Relaxed point defects in TiNbN2 (P4/mmm)

Each is one defect in a periodic cell, named by the atoms that it adds and removes. Nearby atoms may have rearranged, and its site needn't be the most stable one. Unless it was free, the lattice is the bulk crystal's, which may come from another functional.

Si in place of one N atom (N35Nb18SiTi18), relaxed in r2SCAN:
72
Lattice="-3.0655 -3.0655 8.6472 6.1311 -6.1311 4.3236 3.0655 9.1966 0" pbc="T T T"
Nb 1.52 4.691 2.15
N 3.166 6.127 2.149
N 3.057 -3.045 2.167
Nb 1.548 -1.429 2.184
N -0.093 -0.036 2.159
N 3.14 0.023 2.181
N 3.036 3.091 2.213
Nb 4.639 4.568 2.158
Nb 1.523 1.441 2.341
N 4.568 -4.594 4.331
Ti 3.066 -3.07 4.321
N 1.519 -1.55 4.329
N 4.543 -1.478 4.315
Ti 0 0 4.324
Ti 6.139 0.012 4.316
N 4.58 1.539 4.319
N 7.606 1.494 4.318
Ti 9.072 2.952 4.291
Ti 0.026 3.082 4.346
Ti 3.05 3.071 4.336
Ti 6.114 3.08 4.302
N 1.533 4.598 4.324
N 4.589 4.599 4.329
Ti 3.039 6.115 4.301
Ti 6.017 -2.938 4.357
Ti 3.049 -0.016 4.351
N 1.537 1.542 4.431
Nb -1.523 -1.441 6.306
N -0.017 -3.079 6.441
Nb 1.583 -4.552 6.5
Nb 4.584 -4.589 6.489
N 3.066 -3.066 6.485
N 6.148 -3.052 6.53
Nb 4.548 -1.579 6.471
Nb 1.547 -1.542 6.482
N 0.093 0.036 6.488
N 3.042 0.035 6.518
N 6.033 -0.034 6.477
Nb 7.656 1.388 6.466
Nb 4.598 1.533 6.485
Nb 1.541 1.678 6.505
N 6.155 3.03 6.453
N -0.101 3.069 6.498
N 3.164 3.099 6.493
Nb 1.546 4.505 6.497
N 7.659 1.523 8.54
Ti 3.082 -6.115 8.62
N 4.612 -4.582 8.642
Ti 0.114 -3.193 8.614
Ti 3.065 -3.061 8.65
Si -1.533 -1.533 8.647
N 1.563 -1.537 8.639
N 4.608 -1.534 8.641
Ti 6.146 -0.006 8.635
Ti 0 3.066 8.647
N 1.588 -4.654 8.656
Ti 3.082 -0.014 8.668
Ti 0.124 0.113 8.68
N 4.617 1.526 8.651
N 1.591 1.571 8.653
Ti 3.057 3.054 8.655
N 1.533 4.575 8.662
N 2.991 -6.154 10.79
Nb 4.583 -4.702 10.787
Nb 1.533 -4.598 10.809
N 3.074 -3.086 10.804
Nb 1.552 -1.487 10.794
Nb 4.558 -1.503 10.813
N 3.066 0 10.809
N 6.16 -0.025 10.758
Nb 4.579 1.487 10.824
N 4.598 -4.575 12.956
